Relaxed structures: Fd-3m YNi2(110) on Fm-3m Cu(110)

1 cell of YNi2(110) on 4 of Cu(110), with [1-10] along [1-10]; the film is strained by +0.5% and +0.5% in the plane and −0.3% along its normal. The learned potential PET-MAD placed the film on the substrate, for up to three pairs of terminations. DFT then relaxed up to 6 Å on each side of the interface, with the rest of the substrate held and the rest of the film rigid, and the same atoms of each slab alone.

The interface (40 Cu, 20 Ni and 10 Y atoms), relaxed in r2SCAN+rVV10:
70
Lattice="5.0479 0 0 0 7.1388 0 0 0 38.4" pbc="T T F"
Cu 1.266 1.783 7.422
Cu 3.789 1.783 7.422
Cu 1.266 5.352 7.422
Cu 3.789 5.352 7.422
Cu 0.004 3.568 8.557
Cu 2.528 3.568 8.557
Cu 0.004 7.137 8.557
Cu 2.528 7.137 8.557
Cu 1.267 1.785 9.854
Cu 3.791 1.785 9.854
Cu 1.267 5.354 9.854
Cu 3.791 5.354 9.854
Cu 0.001 0 11.089
Cu 2.525 0 11.089
Cu 0.001 3.569 11.089
Cu 2.525 3.569 11.089
Cu 1.262 1.785 12.328
Cu 3.786 1.785 12.328
Cu 1.262 5.354 12.328
Cu 3.786 5.354 12.328
Cu 0 0 13.595
Cu 2.524 0 13.595
Cu 0 3.569 13.584
Cu 2.524 3.57 13.584
Cu 1.262 1.778 14.863
Cu 3.786 1.781 14.868
Cu 1.262 5.358 14.868
Cu 3.786 5.361 14.863
Cu 0 0 16.126
Cu 2.524 0 16.126
Cu 0 3.57 16.081
Cu 2.524 3.57 16.081
Cu 1.263 1.761 17.374
Cu 3.786 1.751 17.408
Cu 1.262 5.388 17.409
Cu 3.787 5.378 17.374
Cu 0.002 3.568 18.515
Cu 2.526 3.569 18.515
Cu 0 0.002 18.675
Cu 2.524 7.138 18.675
Ni 1.266 1.774 19.852
Ni 3.79 5.366 19.852
Y 3.79 2.476 20.769
Y 1.266 4.668 20.764
Ni 0.005 0.001 21.105
Ni 2.53 0.001 21.105
Ni 1.268 1.827 22.277
Ni 3.792 5.313 22.276
Y 3.795 0.915 23.484
Ni 0.007 3.57 23.46
Ni 2.531 3.569 23.46
Y 1.271 6.224 23.483
Ni 1.269 1.793 24.737
Ni 3.793 5.345 24.737
Ni 2.534 0.002 25.97
Y 3.794 2.681 25.969
Y 1.27 4.46 25.969
Ni 0.005 7.136 25.968
Ni 1.269 1.815 27.215
Ni 3.794 5.323 27.217
Y 3.796 0.905 28.387
Y 1.273 6.234 28.388
Ni 0.007 3.572 28.536
Ni 2.527 3.568 28.535
Ni 1.268 1.887 29.774
Ni 3.792 5.25 29.774
Ni 2.527 0.002 30.64
Ni 0.004 7.134 30.639
Y 3.8 2.461 31.04
Y 1.277 4.68 31.046

The strained slab of Fd-3m YNi2(110) alone (20 Ni and 10 Y atoms), relaxed in r2SCAN+rVV10:
30
Lattice="5.0479 0 0 0 7.1388 0 0 0 25.6" pbc="T T F"
Ni 1.27 1.745 7.248
Ni 3.793 5.391 7.248
Y 3.793 2.541 7.975
Y 1.27 4.595 7.975
Ni 0.007 7.137 8.416
Ni 2.531 7.137 8.416
Ni 1.269 1.831 9.528
Ni 3.793 5.305 9.528
Y 3.793 0.927 10.749
Ni 0.007 3.568 10.716
Ni 2.531 3.568 10.716
Y 1.269 6.209 10.749
Ni 1.269 1.792 11.99
Ni 3.793 5.342 11.99
Ni 2.534 0 13.235
Y 3.794 2.679 13.234
Y 1.27 4.458 13.234
Ni 0.005 7.134 13.233
Ni 1.27 1.813 14.48
Ni 3.794 5.321 14.482
Y 3.797 0.903 15.653
Y 1.273 6.232 15.653
Ni 0.007 3.57 15.801
Ni 2.528 3.566 15.8
Ni 1.269 1.885 17.039
Ni 3.792 5.248 17.039
Ni 2.527 0 17.906
Ni 0.004 7.132 17.904
Y 3.8 2.459 18.305
Y 1.278 4.678 18.311

The interface (40 Cu, 20 Ni and 10 Y atoms), relaxed in r2SCAN+rVV10:
70
Lattice="5.0479 0 0 0 7.1388 0 0 0 38.4" pbc="T T F"
Cu 1.266 1.783 7.027
Cu 3.789 1.783 7.027
Cu 1.266 5.352 7.027
Cu 3.789 5.352 7.027
Cu 0.004 3.568 8.162
Cu 2.528 3.568 8.162
Cu 0.004 7.137 8.162
Cu 2.528 7.137 8.162
Cu 1.267 1.785 9.459
Cu 3.791 1.785 9.459
Cu 1.267 5.354 9.459
Cu 3.791 5.354 9.459
Cu 0.001 0 10.694
Cu 2.525 0 10.694
Cu 0.001 3.569 10.694
Cu 2.525 3.569 10.694
Cu 1.262 1.785 11.933
Cu 3.786 1.785 11.933
Cu 1.262 5.354 11.933
Cu 3.786 5.354 11.933
Cu 2.522 0.001 13.203
Cu 5.045 0.001 13.203
Cu 2.523 3.57 13.191
Cu 5.045 3.569 13.191
Cu 1.257 1.775 14.467
Cu 3.781 1.777 14.477
Cu 1.257 5.365 14.468
Cu 3.781 5.363 14.475
Cu 2.524 0.011 15.741
Cu 5.033 0.011 15.741
Cu 2.52 3.561 15.677
Cu 5.04 3.561 15.677
Cu 1.253 1.729 17.029
Cu 1.253 5.411 16.962
Cu 3.777 5.397 17.008
Cu 3.776 1.75 17.057
Cu 2.501 3.591 18.074
Cu 5.045 3.59 18.073
Cu 2.528 7.121 18.329
Cu 5.028 7.124 18.325
Ni 1.244 5.249 19.432
Y 1.245 2.205 20.198
Y 3.767 4.522 20.381
Ni 2.512 6.955 20.74
Ni 5.008 6.958 20.736
Ni 3.76 1.627 21.818
Ni 1.236 5.14 21.833
Y 1.234 0.779 23.036
Ni 2.491 3.401 22.975
Ni 5.026 3.401 22.976
Y 3.759 6.058 23.104
Ni 3.757 1.652 24.282
Ni 1.234 5.162 24.289
Y 1.234 2.51 25.534
Y 3.758 4.289 25.533
Ni 2.493 6.965 25.533
Ni 5.022 6.97 25.534
Ni 1.234 5.163 26.744
Ni 3.757 1.626 26.786
Y 1.235 0.748 27.999
Y 3.76 6.045 27.99
Ni 2.499 3.39 28.071
Ni 5.014 3.388 28.07
Ni 1.234 5.132 29.177
Ni 3.758 1.714 29.35
Ni 2.497 6.968 30.277
Ni 5.016 6.97 30.281
Y 1.238 2.34 30.698
Y 3.764 4.513 30.773
Ni 1.239 5.179 31.441

The strained slab of Fd-3m YNi2(110) alone (20 Ni and 10 Y atoms), relaxed in r2SCAN+rVV10:
30
Lattice="5.0479 0 0 0 7.1388 0 0 0 25.6" pbc="T T F"
Ni 1.23 5.225 6.853
Y 3.755 4.528 7.61
Y 1.231 2.396 7.67
Ni 2.494 6.99 8.057
Ni 5.014 6.991 8.057
Ni 3.754 1.719 8.986
Ni 1.23 5.16 9.123
Y 1.23 0.764 10.341
Ni 2.497 3.409 10.254
Ni 5.01 3.409 10.255
Y 3.754 6.068 10.363
Ni 3.753 1.645 11.547
Ni 1.229 5.167 11.566
Y 1.23 2.521 12.809
Y 3.754 4.3 12.809
Ni 2.489 6.976 12.809
Ni 5.018 6.981 12.81
Ni 1.23 5.174 14.02
Ni 3.753 1.637 14.062
Y 1.231 0.759 15.275
Ni 2.495 3.401 15.347
Ni 5.01 3.399 15.346
Y 3.756 6.056 15.266
Ni 1.23 5.143 16.453
Ni 3.754 1.725 16.626
Ni 2.493 6.979 17.553
Ni 5.012 6.981 17.557
Y 1.234 2.351 17.975
Y 3.76 4.524 18.049
Ni 1.235 5.191 18.717

The interface (40 Cu, 20 Ni and 10 Y atoms), relaxed in r2SCAN+rVV10:
70
Lattice="5.0479 0 0 0 7.1388 0 0 0 38.4" pbc="T T F"
Cu 1.266 1.783 7.297
Cu 3.789 1.783 7.297
Cu 1.266 5.352 7.297
Cu 3.789 5.352 7.297
Cu 0.004 3.568 8.432
Cu 2.528 3.568 8.432
Cu 0.004 7.137 8.432
Cu 2.528 7.137 8.432
Cu 1.267 1.785 9.73
Cu 3.791 1.785 9.73
Cu 1.267 5.354 9.73
Cu 3.791 5.354 9.73
Cu 0.001 0 10.965
Cu 2.525 0 10.965
Cu 0.001 3.569 10.965
Cu 2.525 3.569 10.965
Cu 1.262 1.785 12.203
Cu 3.786 1.785 12.203
Cu 1.262 5.354 12.203
Cu 3.786 5.354 12.203
Cu 0 3.58 13.461
Cu 2.524 3.578 13.486
Cu 0 7.131 13.487
Cu 2.524 7.128 13.454
Cu 1.262 1.787 14.71
Cu 3.787 1.787 14.709
Cu 1.262 5.353 14.751
Cu 3.788 5.352 14.751
Cu 2.527 7.058 15.935
Cu 0.004 3.653 15.963
Cu 2.525 3.671 16.088
Cu 0.001 7.04 16.09
Cu 1.276 1.779 17.079
Cu 3.786 1.791 17.077
Cu 3.796 5.349 17.544
Cu 1.266 5.355 17.546
Cu 2.541 0.31 18.279
Cu 0.014 3.206 18.318
Cu 0.008 0.124 18.798
Cu 2.53 3.495 18.806
Ni 1.267 1.812 20.164
Ni 3.787 1.809 20.163
Y 5.036 4.563 20.37
Y 2.512 6.252 20.425
Ni 2.523 3.579 21.437
Ni 5.047 0.06 21.451
Y 0.004 2.688 22.736
Y 2.528 0.972 22.774
Ni 1.26 5.386 22.777
Ni 3.788 5.387 22.777
Ni 0.002 0.039 23.97
Ni 2.526 3.599 23.969
Ni 1.263 1.813 25.232
Ni 3.792 1.819 25.234
Y 0.004 4.498 25.233
Y 2.528 6.276 25.233
Ni 0.003 0.023 26.453
Ni 2.525 3.61 26.452
Y 2.528 0.889 27.726
Y 0.006 2.746 27.727
Ni 1.264 5.389 27.747
Ni 3.786 5.386 27.746
Ni 2.526 3.662 28.904
Ni 0.002 7.112 28.905
Ni 1.264 1.817 30.033
Ni 3.788 1.819 30.036
Y 0.005 4.333 30.553
Y 2.534 6.437 30.552
Ni 0.006 0.09 31.184
Ni 2.531 3.55 31.184

The strained slab of Fd-3m YNi2(110) alone (20 Ni and 10 Y atoms), relaxed in r2SCAN+rVV10:
30
Lattice="5.0479 0 0 0 7.1388 0 0 0 25.6" pbc="T T F"
Y 0.005 4.284 7.302
Y 2.529 6.499 7.3
Ni 1.263 1.821 7.669
Ni 3.788 1.821 7.669
Ni 2.526 3.684 8.554
Ni 0.002 7.096 8.554
Ni 1.264 5.39 9.782
Ni 3.788 5.39 9.782
Y 2.527 0.921 9.941
Y 0.003 2.721 9.942
Ni 2.526 3.646 11.101
Ni 0.002 7.134 11.101
Ni 1.262 1.818 12.365
Ni 3.791 1.823 12.367
Y 0.003 4.502 12.366
Y 2.527 6.281 12.366
Ni 0.003 0.027 13.586
Ni 2.525 3.614 13.585
Y 2.527 0.893 14.859
Y 0.005 2.75 14.86
Ni 1.263 5.393 14.88
Ni 3.785 5.39 14.879
Ni 2.525 3.666 16.037
Ni 0.001 7.116 16.038
Ni 1.263 1.822 17.166
Ni 3.787 1.823 17.169
Y 0.004 4.337 17.686
Y 2.533 6.442 17.685
Ni 0.006 0.094 18.317
Ni 2.531 3.555 18.317
